Relaxed structures: P-3m1 HfTe2(0001) on Pnma Ru4Si3(001)

6 cells of HfTe2(0001) on 4 of Ru4Si3(001), with [11-20] along [010]; the film is strained by +1.1% and +0.4% in the plane and −0.7% along its normal. The learned potential PET-MAD placed the film on the substrate, for up to three pairs of terminations. DFT then relaxed up to 6 Å on each side of the interface, with the rest of the substrate held and the rest of the film rigid, and the same atoms of each slab alone.

The interface (12 Hf, 64 Ru, 48 Si and 24 Te atoms), relaxed in r2SCAN+rVV10:
148
Lattice="4.0071 0 0 0 20.689 0 0 0 43.2" pbc="T T F"
Ru 1 1.693 7.414
Si 1.004 4.391 7.387
Ru 1 6.865 7.414
Si 1.004 9.563 7.387
Ru 1 12.037 7.414
Si 1.004 14.735 7.387
Ru 1 17.21 7.414
Si 1.004 19.907 7.387
Si 3.003 0.82 8.372
Si 3.003 5.992 8.372
Si 3.003 11.164 8.372
Si 3.003 16.337 8.372
Ru 3.006 3.535 8.46
Ru 3.006 8.707 8.46
Ru 3.006 13.879 8.46
Ru 3.006 19.052 8.46
Si 1.002 2.562 9.62
Si 1.002 7.734 9.62
Si 1.002 12.906 9.62
Si 1.002 18.078 9.62
Ru 1.001 -0.002 9.736
Ru 1.001 5.17 9.736
Ru 1.001 10.343 9.736
Ru 1.001 15.515 9.736
Ru 3.006 1.77 10.676
Ru 3.006 6.943 10.676
Ru 3.006 12.115 10.676
Ru 3.006 17.287 10.676
Si 3.007 4.485 10.982
Si 3.007 9.657 10.982
Si 3.007 14.829 10.982
Si 3.007 20.001 10.982
Ru 1.003 3.389 11.879
Ru 1.003 8.561 11.879
Ru 1.003 13.733 11.879
Ru 1.003 18.906 11.879
Ru 1.002 0.796 12.346
Ru 1.002 5.968 12.346
Ru 1.002 11.141 12.346
Ru 1.002 16.313 12.346
Si 3.005 1.945 13.137
Si 3.005 7.117 13.137
Si 3.005 12.289 13.137
Si 3.005 17.462 13.137
Ru 3.005 4.352 13.575
Ru 3.005 9.524 13.575
Ru 3.005 14.697 13.575
Ru 3.005 19.869 13.575
Ru 1.002 2.539 14.557
Si 1.002 5.148 14.613
Ru 1.002 7.711 14.557
Si 1.002 10.32 14.613
Ru 1.002 12.883 14.557
Si 1.002 15.492 14.613
Ru 1.002 18.056 14.557
Si 1.002 20.664 14.613
Si 3.005 3.367 15.806
Si 3.005 8.54 15.806
Si 3.005 13.712 15.806
Si 3.005 18.884 15.806
Ru 3.005 0.896 15.875
Ru 3.005 6.068 15.875
Ru 3.005 11.241 15.875
Ru 3.005 16.413 15.875
Ru 1.002 4.276 16.891
Ru 1.002 9.448 16.891
Ru 1.002 14.621 16.891
Ru 1.002 19.793 16.891
Si 1.002 1.805 16.96
Si 1.002 6.977 16.96
Si 1.002 12.149 16.96
Si 1.002 17.322 16.96
Si 3.005 0.002 18.129
Si 3.005 5.176 18.143
Si 3.005 10.335 18.123
Si 3.005 15.543 18.135
Ru 3.005 2.623 18.193
Ru 3.005 7.776 18.193
Ru 3.005 12.98 18.181
Ru 3.005 18.122 18.202
Ru 1.002 0.805 19.192
Ru 1.002 5.967 19.23
Ru 1.002 11.145 19.186
Ru 1.002 16.319 19.21
Si 1.002 13.542 19.648
Si 1.002 3.163 19.744
Si 1.002 18.674 19.72
Si 1.002 8.32 19.771
Ru 3.005 4.371 20.421
Ru 3.005 9.547 20.393
Ru 3.005 14.727 20.387
Ru 3.005 19.879 20.387
Ru 3.005 1.782 20.845
Ru 3.005 12.134 20.775
Ru 3.005 6.95 20.876
Ru 3.005 17.279 20.914
Si 1.002 0.571 21.633
Si 1.002 5.744 21.737
Si 1.002 10.961 21.663
Si 1.001 16.149 21.73
Ru 1.002 13.759 22.05
Ru 1.002 18.91 22.129
Ru 1.002 3.373 22.169
Ru 1.002 8.608 22.194
Si 3.005 13.021 22.927
Ru 3.005 0.073 22.968
Ru 3.005 10.549 22.99
Si 3.005 2.613 23.096
Ru 3.005 5.257 23.065
Si 3.005 7.782 23.068
Si 3.005 18.093 23.129
Ru 3.005 15.509 23.199
Te 1.001 15.201 24.968
Te 3.002 19.848 25.436
Te 3.003 11.691 25.488
Te 3.002 5.321 25.793
Te 0.998 2.172 25.867
Te 0.999 8.585 25.861
Hf 3.005 17.053 26.079
Hf 1 13.032 27.085
Hf 0.998 20.545 27.447
Hf 0.998 6.404 27.634
Hf 3.002 9.661 27.595
Hf 3.002 3.131 27.67
Te 1 17.78 28.092
Te 3.003 14.698 28.182
Te 0.999 11.097 29.14
Te 3.002 0.667 29.279
Te 0.998 4.164 29.428
Te 3.002 7.505 29.385
Te 0.999 1.812 32.484
Te 3.002 5.26 32.484
Te 0.999 8.708 32.484
Te 3.002 12.156 32.484
Te 0.999 15.605 32.484
Te 3.002 19.053 32.484
Hf 3.002 2.961 34.218
Hf 0.998 6.41 34.218
Hf 3.002 9.858 34.218
Hf 0.998 13.306 34.218
Hf 3.002 16.754 34.218
Hf 0.998 20.202 34.218
Te 3.001 0.655 35.957
Te 0.998 4.103 35.957
Te 3.001 7.551 35.957
Te 0.998 11 35.957
Te 3.001 14.448 35.957
Te 0.998 17.896 35.957

The strained slab of P-3m1 HfTe2(0001) alone (12 Hf and 24 Te atoms), relaxed in r2SCAN+rVV10:
36
Lattice="4.0071 0 0 0 20.689 0 0 0 24" pbc="T T F"
Te 1 1.88 6.875
Te 3.003 5.328 6.876
Te 1 8.776 6.875
Te 3.004 12.225 6.875
Te 1.002 15.673 6.875
Te 3.004 19.12 6.874
Hf 3.002 3.022 8.616
Hf 1 6.471 8.614
Hf 3.007 9.919 8.615
Hf 1.002 13.368 8.614
Hf 3.011 16.815 8.614
Hf 1.002 20.263 8.613
Te 3.005 0.721 10.348
Te 1.001 4.171 10.349
Te 3.004 7.62 10.348
Te 1.001 11.068 10.347
Te 3.006 14.515 10.348
Te 1.002 17.963 10.349
Te 1.013 1.865 13.653
Te 3.017 5.313 13.653
Te 1.013 8.761 13.653
Te 3.017 12.209 13.653
Te 1.013 15.658 13.653
Te 3.017 19.106 13.653
Hf 3.016 3.014 15.387
Hf 1.013 6.462 15.387
Hf 3.016 9.911 15.387
Hf 1.013 13.359 15.387
Hf 3.016 16.807 15.387
Hf 1.013 20.255 15.387
Te 3.016 0.708 17.126
Te 1.013 4.156 17.126
Te 3.016 7.604 17.126
Te 1.013 11.052 17.126
Te 3.016 14.501 17.126
Te 1.013 17.949 17.126

The interface (12 Hf, 64 Ru, 48 Si and 24 Te atoms), relaxed in r2SCAN+rVV10:
148
Lattice="4.0071 0 0 0 20.689 0 0 0 43.2" pbc="T T F"
Si 1.004 2.55 7.354
Si 1.004 7.722 7.354
Si 1.004 12.894 7.354
Si 1.004 18.066 7.354
Ru 1.006 5.031 7.453
Ru 1.006 10.203 7.453
Ru 1.006 15.375 7.453
Ru 1.006 20.547 7.453
Ru 3.008 1.786 8.274
Ru 3.008 6.959 8.274
Ru 3.008 12.131 8.274
Ru 3.008 17.303 8.274
Si 3.011 4.556 8.728
Si 3.011 9.728 8.728
Si 3.011 14.901 8.728
Si 3.011 20.073 8.728
Ru 1.004 3.359 9.603
Ru 1.004 8.531 9.603
Ru 1.004 13.703 9.603
Ru 1.004 18.875 9.603
Ru 1.003 0.775 10.022
Ru 1.003 5.948 10.022
Ru 1.003 11.12 10.022
Ru 1.003 16.292 10.022
Si 3.009 1.975 10.729
Si 3.009 7.147 10.729
Si 3.009 12.319 10.729
Si 3.009 17.491 10.729
Ru 3.006 4.358 11.232
Ru 3.006 9.53 11.232
Ru 3.006 14.703 11.232
Ru 3.006 19.875 11.232
Ru 1.002 2.539 12.222
Ru 1.002 7.711 12.222
Ru 1.002 12.883 12.222
Ru 1.002 18.056 12.222
Si 1.002 5.148 12.278
Si 1.002 10.32 12.278
Si 1.002 15.492 12.278
Si 1.002 20.664 12.278
Ru 3.005 0.896 13.54
Si 3.005 3.367 13.471
Ru 3.005 6.068 13.54
Si 3.005 8.54 13.471
Ru 3.005 11.241 13.54
Si 3.005 13.712 13.471
Ru 3.005 16.413 13.54
Si 3.005 18.884 13.471
Si 1.002 1.805 14.625
Ru 1.002 4.276 14.556
Si 1.002 6.977 14.625
Ru 1.002 9.448 14.556
Si 1.002 12.149 14.625
Ru 1.002 14.621 14.556
Si 1.002 17.322 14.625
Ru 1.002 19.793 14.556
Si 3.005 0.025 15.818
Si 3.005 5.197 15.818
Si 3.005 10.369 15.818
Si 3.005 15.541 15.818
Ru 3.005 2.633 15.875
Ru 3.005 7.806 15.875
Ru 3.005 12.978 15.875
Ru 3.005 18.15 15.875
Ru 1.002 0.82 16.856
Ru 1.002 5.993 16.856
Ru 1.002 11.165 16.856
Ru 1.002 16.337 16.856
Si 1.002 3.228 17.294
Si 1.002 8.4 17.294
Si 1.002 13.572 17.294
Si 1.002 18.744 17.294
Ru 3.005 4.376 18.085
Ru 3.005 9.548 18.085
Ru 3.005 14.721 18.085
Ru 3.005 19.893 18.085
Ru 3.006 17.312 18.544
Ru 3.005 1.787 18.567
Ru 3.006 6.968 18.553
Ru 3.006 12.139 18.567
Si 1.002 0.724 19.462
Si 1.002 5.921 19.477
Si 1.002 11.074 19.483
Si 1.002 16.25 19.451
Ru 1.002 3.459 19.73
Ru 1.002 13.803 19.745
Ru 1.002 18.964 19.716
Ru 1.002 8.61 19.751
Ru 3.005 5.206 20.745
Ru 3.005 15.572 20.743
Si 3.005 2.701 20.792
Si 3.005 7.837 20.822
Ru 3.005 10.362 20.76
Si 3.006 13.03 20.812
Si 3.005 18.197 20.795
Ru 3.005 20.668 20.751
Ru 1.002 1.653 21.904
Ru 1.002 17.257 21.946
Ru 1.002 6.86 21.969
Ru 1.002 12.049 21.957
Si 1.002 19.871 22.023
Si 1.002 4.343 22.058
Si 1.002 9.516 22.095
Si 1.002 14.698 22.064
Si 3.005 0.89 22.987
Si 3.006 11.228 23.025
Si 3.006 16.463 22.976
Ru 3.005 3.507 23.07
Si 3.005 6.049 23.061
Ru 3.005 8.72 23.137
Ru 3.006 13.927 23.1
Ru 3.005 19.081 23.199
Te 1.001 18.921 25.229
Te 3.004 2.378 25.568
Te 3.004 15.319 25.59
Te 1 5.538 25.906
Te 3.003 8.789 25.854
Te 1 12.114 25.902
Hf 3.004 20.447 26.782
Hf 1 16.642 27.221
Hf 1 3.246 27.535
Hf 3.003 13.205 27.624
Hf 3.003 6.554 27.69
Hf 1 9.899 27.66
Te 3.004 18.085 28.634
Te 1.001 0.617 28.67
Te 1 14.591 29.196
Te 3.004 4.149 29.343
Te 1 7.644 29.43
Te 3.003 11.026 29.408
Te 3.003 1.861 32.51
Te 1 5.309 32.51
Te 3.003 8.757 32.51
Te 1 12.205 32.51
Te 3.003 15.653 32.51
Te 1 19.101 32.51
Hf 0.999 3.01 34.244
Hf 3.003 6.458 34.244
Hf 0.999 9.906 34.244
Hf 3.003 13.354 34.244
Hf 0.999 16.803 34.244
Hf 3.003 20.251 34.244
Te 0.999 0.704 35.983
Te 3.002 4.152 35.983
Te 0.999 7.6 35.983
Te 3.002 11.048 35.983
Te 0.999 14.496 35.983
Te 3.002 17.944 35.983

The interface (12 Hf, 64 Ru, 48 Si and 24 Te atoms), relaxed in r2SCAN+rVV10:
148
Lattice="4.0071 0 0 0 20.689 0 0 0 43.2" pbc="T T F"
Ru 3.009 2.197 7.469
Ru 3.009 7.369 7.469
Ru 3.009 12.541 7.469
Ru 3.009 17.713 7.469
Si 3.006 4.886 7.554
Si 3.006 10.058 7.554
Si 3.006 15.23 7.554
Si 3.006 20.402 7.554
Ru 1.008 3.312 8.256
Ru 1.008 8.485 8.256
Ru 1.008 13.657 8.256
Ru 1.008 18.829 8.256
Ru 1.002 0.66 8.692
Ru 1.002 5.832 8.692
Ru 1.002 11.005 8.692
Ru 1.002 16.177 8.692
Si 3.007 1.732 9.746
Si 3.007 6.904 9.746
Si 3.007 12.076 9.746
Si 3.007 17.248 9.746
Ru 3.007 4.321 9.977
Ru 3.007 9.493 9.977
Ru 3.007 14.665 9.977
Ru 3.007 19.837 9.977
Ru 1.002 2.518 10.894
Ru 1.002 7.69 10.894
Ru 1.002 12.862 10.894
Ru 1.002 18.035 10.894
Si 1.003 5.127 10.996
Si 1.003 10.299 10.996
Si 1.003 15.472 10.996
Si 1.003 20.644 10.996
Ru 3.005 0.896 12.249
Si 3.005 3.367 12.18
Ru 3.005 6.068 12.249
Si 3.005 8.54 12.18
Ru 3.005 11.241 12.249
Si 3.005 13.712 12.18
Ru 3.005 16.413 12.249
Si 3.005 18.884 12.18
Si 1.002 1.805 13.334
Ru 1.002 4.276 13.265
Si 1.002 6.977 13.334
Ru 1.002 9.448 13.265
Si 1.002 12.149 13.334
Ru 1.002 14.621 13.265
Si 1.002 17.322 13.334
Ru 1.002 19.793 13.265
Si 3.005 0.025 14.527
Si 3.005 5.197 14.527
Si 3.005 10.369 14.527
Si 3.005 15.541 14.527
Ru 3.005 2.633 14.584
Ru 3.005 7.806 14.584
Ru 3.005 12.978 14.584
Ru 3.005 18.15 14.584
Ru 1.002 0.82 15.565
Ru 1.002 5.993 15.565
Ru 1.002 11.165 15.565
Ru 1.002 16.337 15.565
Si 1.002 3.228 16.003
Si 1.002 8.4 16.003
Si 1.002 13.572 16.003
Si 1.002 18.744 16.003
Ru 3.005 4.376 16.794
Ru 3.005 9.548 16.794
Ru 3.005 14.721 16.794
Ru 3.005 19.893 16.794
Ru 3.005 1.79 17.275
Ru 3.005 6.962 17.275
Ru 3.005 12.134 17.275
Ru 3.005 17.307 17.275
Si 1.002 0.704 18.113
Si 1.002 5.867 18.101
Si 1.002 11.04 18.093
Si 1.002 16.207 18.097
Ru 1.002 8.62 18.43
Ru 1.002 18.97 18.445
Ru 1.002 3.447 18.461
Ru 1.002 13.775 18.465
Ru 3.005 0.041 19.491
Si 3.006 2.628 19.539
Ru 3.006 5.226 19.508
Si 3.005 7.814 19.523
Ru 3.005 10.376 19.465
Si 3.005 12.962 19.517
Ru 3.005 15.552 19.484
Si 3.005 18.153 19.532
Ru 1.002 1.711 20.688
Si 1.002 4.433 20.692
Ru 1.002 6.945 20.672
Si 1.002 9.598 20.684
Ru 1.002 12.021 20.678
Si 1.002 14.794 20.675
Ru 1.002 17.249 20.67
Si 1.002 19.929 20.7
Ru 3.005 3.45 21.816
Ru 3.005 8.687 21.816
Ru 3.005 13.74 21.788
Ru 3.005 18.964 21.813
Si 3.005 6.035 21.94
Si 3.005 11.231 21.891
Si 3.005 16.39 21.946
Si 3.005 0.867 21.986
Si 1.002 2.589 22.921
Si 1.002 7.825 22.877
Si 1.002 12.94 22.89
Ru 1.001 15.551 22.947
Si 1.002 18.098 22.949
Ru 1.002 0.071 23.026
Ru 1.002 5.274 22.98
Ru 1.001 10.454 23.102
Te 3.003 10.278 25.109
Te 0.999 6.684 25.464
Te 0.997 14.448 25.454
Te 0.997 0.163 25.743
Te 3.001 3.483 25.784
Te 3 17.6 25.782
Hf 1 11.828 26.638
Hf 3.002 7.998 27.105
Hf 3 15.313 27.419
Hf 3 1.272 27.546
Hf 0.997 4.57 27.507
Hf 0.996 18.623 27.57
Te 0.999 9.458 28.499
Te 3.003 12.672 28.537
Te 3.001 5.956 29.081
Te 0.997 16.212 29.226
Te 0.997 2.401 29.298
Te 3 19.704 29.313
Te 0.997 0.129 32.397
Te 3 3.577 32.397
Te 0.997 7.025 32.397
Te 3 10.473 32.397
Te 0.997 13.921 32.397
Te 3 17.369 32.397
Hf 3 1.278 34.13
Hf 0.996 4.726 34.13
Hf 3 8.174 34.13
Hf 0.996 11.622 34.13
Hf 3 15.071 34.13
Hf 0.996 18.519 34.13
Te 0.996 2.42 35.87
Te 3 5.868 35.87
Te 0.996 9.316 35.87
Te 3 12.764 35.87
Te 0.996 16.212 35.87
Te 3 19.66 35.87
